Relaxed structures from a DFT study of Cl substituting for Si at the (111) twin boundary in MnP-type NiSi

They can include metastable forms and reference structures, such as a clean host or a free molecule. Learned potentials proposed many of the starting structures, and made any amorphous part.

A slab (ClNi120Si119), relaxed in r2SCAN with the first 42 atoms held:
240
Lattice="10.3848 6.2326 0 -7.9396 6.2326 0 0 0 37.08" pbc="T T F"
Si -6.46 6.604 17.323
Si -0.352 6.603 17.323
Si 5.756 6.603 17.323
Ni -4.723 5.061 17.432
Ni 1.385 5.062 17.432
Ni 7.494 5.061 17.432
Si -2.501 4.282 17.643
Si 3.607 4.282 17.643
Si 1.776 10.515 17.643
Ni 2.162 2.571 17.686
Si -0.055 3.265 17.675
Ni 0.33 8.804 17.686
Ni 6.438 8.804 17.686
Si -1.886 9.498 17.675
Si 4.222 9.498 17.675
Si -4.05 7.264 17.844
Si 2.059 7.263 17.844
Si 8.167 7.263 17.844
Ni 0.085 1.333 18.978
Ni -0.811 5.036 18.977
Ni 5.298 5.035 18.977
Ni -1.746 7.565 18.978
Ni 4.362 7.565 18.978
Ni 3.466 11.268 18.977
Si -4.04 7.27 20.108
Si 2.068 7.269 20.108
Si 8.176 7.269 20.108
Ni 2.168 2.575 20.275
Si -0.048 3.268 20.272
Si -2.494 4.283 20.309
Si 3.614 4.283 20.309
Ni 0.337 8.808 20.275
Ni 6.445 8.808 20.275
Si -1.879 9.5 20.272
Si 4.229 9.5 20.272
Si 1.783 10.516 20.309
Ni -4.713 5.064 20.511
Ni 1.395 5.064 20.511
Ni 7.504 5.064 20.511
Si -6.449 6.605 20.629
Si -0.341 6.605 20.629
Si 5.767 6.605 20.629
Cl 1.645 2.172 5.82
Ni 3.335 7.268 6.514
Ni -2.654 7.287 6.589
Ni 4.495 4.895 6.831
Ni 2.606 11.218 6.842
Ni -1.69 4.773 6.943
Si 0.443 5.327 7.239
Si -5.614 5.157 7.257
Si 6.664 5.282 7.267
Ni 0.211 1.576 7.45
Ni 2.112 3.655 7.482
Si 2.566 9.122 7.482
Si -1.737 2.662 7.571
Si 4.39 2.831 7.581
Si 4.977 8.196 7.587
Si -1.014 8.298 7.58
Ni 0.426 10.006 7.621
Ni -3.894 3.623 7.668
Ni -5.064 7.347 7.805
Si 8.989 6.135 7.919
Ni 1.098 7.416 7.876
Ni 7.088 7.396 7.944
Si -3.35 5.82 8.04
Si 2.779 5.771 7.988
Ni 5.045 6.196 8.819
Ni -1.069 6.29 8.77
Ni -0.166 3.757 8.907
Ni -7.056 6.037 8.905
Ni 6.03 3.764 9.002
Ni 4.221 9.89 9.058
Si 2.074 3.982 9.692
Si -3.945 4.047 9.839
Si 0.314 10.329 9.796
Si 0.053 1.721 9.89
Ni 3.87 2.526 9.931
Ni 2.029 8.777 9.92
Ni -2.244 2.514 9.994
Si -5.433 6.995 10.065
Si 0.626 7 10.092
Si 6.738 6.966 10.147
Si -1.821 8.006 10.136
Si 4.272 7.926 10.15
Ni -3.207 6.222 10.344
Ni 2.844 6.184 10.27
Ni 8.986 6.231 10.319
Si -1.486 4.686 10.472
Si 4.577 4.669 10.505
Si 2.748 10.876 10.544
Ni 0.739 4.987 11.242
Ni -5.394 5.014 11.269
Ni 6.837 4.987 11.31
Ni 1.686 2.494 11.467
Ni -0.131 8.745 11.527
Ni 5.956 8.732 11.536
Si -2.162 2.824 12.239
Si 3.938 2.803 12.216
Si 2.119 9.039 12.219
Ni -0.439 1.31 12.398
Ni -2.27 7.522 12.454
Ni 3.832 7.507 12.453
Si 2.434 5.743 12.585
Si -3.686 5.76 12.614
Si 8.556 5.772 12.61
Si -0.017 6.743 12.646
Si 6.082 6.744 12.684
Si -6.14 6.769 12.66
Ni -1.423 4.994 12.785
Ni 4.681 4.976 12.801
Ni 2.858 11.223 12.812
Si 0.294 3.454 12.987
Si -1.551 9.674 13.034
Si 4.559 9.692 13.024
Ni -3.564 3.761 13.75
Ni 2.546 3.756 13.737
Ni 0.715 9.995 13.739
Ni -4.412 7.508 13.996
Ni 1.697 7.498 13.982
Ni 7.809 7.511 14.001
Si -0.321 1.56 14.702
Si -2.154 7.79 14.739
Si 3.952 7.788 14.738
Ni -6.544 6.269 14.979
Ni -0.434 6.268 14.972
Ni 5.669 6.263 14.985
Si -1.842 4.523 15.085
Si 4.261 4.516 15.089
Si 2.43 10.757 15.09
Si -4.311 5.506 15.176
Si 1.798 5.502 15.168
Si 7.906 5.504 15.172
Ni 0.4 3.722 15.287
Ni -1.425 9.953 15.317
Ni 4.678 9.955 15.308
Si 2.111 2.203 15.479
Si 0.287 8.432 15.478
Si 6.39 8.433 15.485
Ni -1.71 2.547 16.214
Ni -3.55 8.78 16.222
Ni 2.557 8.781 16.218
Ni -2.571 6.267 16.5
Ni 3.534 6.266 16.499
Ni 9.643 6.271 16.491
Ni -2.56 6.27 21.451
Ni 3.548 6.27 21.45
Ni 9.656 6.27 21.451
Ni -1.707 2.551 21.734
Ni -3.538 8.784 21.734
Ni 2.57 8.784 21.734
Si 2.128 2.2 22.477
Si 0.296 8.432 22.477
Si 6.405 8.433 22.477
Ni 0.419 3.721 22.634
Ni -1.413 9.954 22.634
Ni 4.695 9.954 22.634
Si -4.299 5.506 22.773
Si 1.809 5.506 22.773
Si 7.917 5.506 22.773
Si -1.832 4.523 22.87
Si 4.277 4.523 22.87
Si 2.445 10.756 22.87
Ni -6.534 6.266 22.979
Ni -0.426 6.266 22.979
Ni 5.682 6.267 22.979
Si -0.311 1.56 23.217
Si -2.142 7.793 23.217
Si 3.966 7.793 23.217
Ni -4.397 7.505 23.961
Ni 1.711 7.505 23.961
Ni 7.82 7.505 23.96
Ni -3.55 3.762 24.211
Ni 2.558 3.762 24.21
Ni 0.727 9.994 24.21
Si 0.298 3.451 24.923
Si -1.534 9.684 24.923
Si 4.574 9.684 24.923
Ni -1.416 4.989 25.171
Ni 4.692 4.989 25.171
Ni 2.861 11.222 25.171
Si -3.66 5.759 25.341
Si 2.448 5.759 25.341
Si 8.556 5.759 25.341
Si -6.113 6.742 25.293
Si -0.004 6.743 25.293
Si 6.104 6.743 25.293
Ni -0.422 1.291 25.507
Ni -2.253 7.524 25.507
Ni 3.855 7.523 25.507
Si -2.145 2.816 25.722
Si 3.964 2.817 25.722
Si 2.132 9.049 25.722
Ni 1.709 2.498 26.433
Ni -0.123 8.731 26.433
Ni 5.985 8.731 26.433
Ni -5.367 4.978 26.662
Ni 0.742 4.978 26.662
Ni 6.85 4.978 26.662
Si -1.503 4.681 27.48
Si 4.605 4.681 27.48
Si 2.773 10.914 27.48
Ni -3.214 6.213 27.619
Ni 2.895 6.213 27.618
Ni 9.003 6.213 27.618
Si 0.033 1.73 27.831
Si -1.799 7.962 27.831
Si 4.309 7.962 27.831
Si -5.475 6.953 27.867
Si 0.633 6.953 27.867
Si 6.741 6.953 27.867
Ni -2.242 2.5 27.985
Ni 3.866 2.5 27.985
Ni 2.034 8.733 27.985
Si -3.955 4.055 28.172
Si 2.154 4.055 28.172
Si 0.322 10.288 28.172
Ni -0.107 3.716 28.951
Ni 6.001 3.716 28.951
Ni 4.17 9.949 28.951
Ni -7.186 6.204 29.249
Ni -1.078 6.204 29.25
Ni 5.03 6.203 29.25
Si -3.223 5.888 30.006
Si 2.885 5.888 30.005
Si 8.993 5.888 30.006
Ni -5.084 7.359 30.093
Ni 1.024 7.358 30.093
Ni 7.132 7.358 30.093
Si -1.765 2.76 30.346
Si 4.343 2.76 30.346
Ni -3.907 3.616 30.337
Ni 2.201 3.616 30.337
Si 2.512 8.992 30.346
Ni 0.37 9.849 30.337
Si 0.618 1.975 30.392
Si -1.213 8.207 30.392
Si 4.895 8.207 30.392
Si -5.507 5.211 30.597
Si 0.601 5.211 30.597
Si 6.709 5.211 30.597
